Relaxed crystal structures

Pt3Ga (P63/mmc), relaxed in r2SCAN:
{"group": "P6_3/mmc", "cell": {"a": 5.571, "c": 4.465}, "sites": [["Ga", "2c", "1/3", "2/3", 0.25], ["Pt", "6h", 0.8329, 0.6658, 0.25]]}

Pt3Ga (P4/mmm), relaxed in r2SCAN:
{"group": "P4/mmm", "cell": {"a": 2.822, "c": 7.485}, "sites": [["Ga", "1a", 0, 0, 0], ["Pt", "2h", 0.5, 0.5, 0.2275], ["Pt", "1b", 0, 0, 0.5]]}

Pt3Ga (I4/mmm), relaxed in r2SCAN:
{"group": "I4/mmm", "cell": {"a": 3.992, "c": 7.566}, "sites": [["Ga", "2a", 0, 0, 0], ["Pt", "2b", 0, 0, 0.5], ["Pt", "4d", 0, 0.5, 0.25]]}

Pt3Ga (P63/m), relaxed in r2SCAN:
{"group": "P6_3/m", "cell": {"a": 5.585, "c": 4.456}, "sites": [["Pt", "6h", 0.3342, 0.1216, 0.25], ["Ga", "2c", "1/3", "2/3", 0.25]]}

Pt3Ga (Cmcm), relaxed in r2SCAN:
{"group": "Cmcm", "cell": {"a": 7.263, "b": 5.796, "c": 5.737}, "sites": [["Pt", "4c", 0, 0.1892, 0.25], ["Pt", "8e", 0.2903, 0, 0], ["Ga", "4c", 0, 0.7647, 0.25]]}

Pt3Ga (I-4), relaxed in r2SCAN:
{"group": "I-4", "cell": {"a": 9.996, "c": 4.892}, "sites": [["Pt", "8g", 0.0788, 0.1072, 0.2329], ["Pt", "8g", 0.3622, 0.0269, 0.9706], ["Pt", "8g", 0.1832, 0.221, 0.7566], ["Ga", "8g", 0.2883, 0.0356, 0.4737]]}
